Relaxed crystal structures

Cd2Si2AsP3 (C2), relaxed in r2SCAN+rVV10:
{"group": "C2", "cell": {"a": 11.967, "b": 5.713, "c": 5.752, "beta": 118.18}, "sites": [["Cd", "4c", 0.129, 0, 0.871], ["Si", "4c", 0.127, 0.4871, 0.382], ["As", "2a", 0, 0.7025, 0], ["P", "2b", 0, 0.2858, 0.5], ["P", "4c", 0.2496, 0.2392, 0.2963]]}

CdSiP2 (I-42d), relaxed in r2SCAN+rVV10:
{"group": "I-42d", "cell": {"a": 5.679, "c": 10.443}, "sites": [["Cd", "4a", 0, 0, 0], ["Si", "4b", 0, 0, 0.5], ["P", "8d", 0.2956, 0.25, 0.125]]}

Cd2Sn2AsP3 (C2), relaxed in r2SCAN+rVV10:
{"group": "C2", "cell": {"a": 13.079, "b": 5.939, "c": 5.977, "beta": 116.97}, "sites": [["Cd", "4c", 0.1297, 0, 0.8697], ["Sn", "4c", 0.1256, 0.511, 0.3785], ["As", "2a", 0, 0.2561, 0], ["P", "2b", 0, 0.751, 0.5], ["P", "4c", 0.2505, 0.2596, 0.7409]]}

BeCdSn2P4 (I-4), relaxed in r2SCAN+rVV10:
{"group": "I-4", "cell": {"a": 5.617, "c": 11.312}, "sites": [["Be", "2a", 0, 0, 0], ["Cd", "2c", 0, 0.5, 0.25], ["Sn", "2b", 0, 0, 0.5], ["Sn", "2d", 0, 0.5, 0.75], ["P", "8g", 0.2231, 0.2273, 0.8858]]}

CdSiAsP (Cc), relaxed in r2SCAN+rVV10:
{"group": "Cc", "cell": {"a": 8.192, "b": 8.187, "c": 6.671, "beta": 127.1}, "sites": [["Cd", "4a", 0, 0.8667, 0], ["Si", "4a", 0.4872, 0.88, -0.0001], ["As", "4a", 0.8458, 0.8561, 0.2507], ["P", "4a", 0.3876, 0.8989, 0.2488]]}
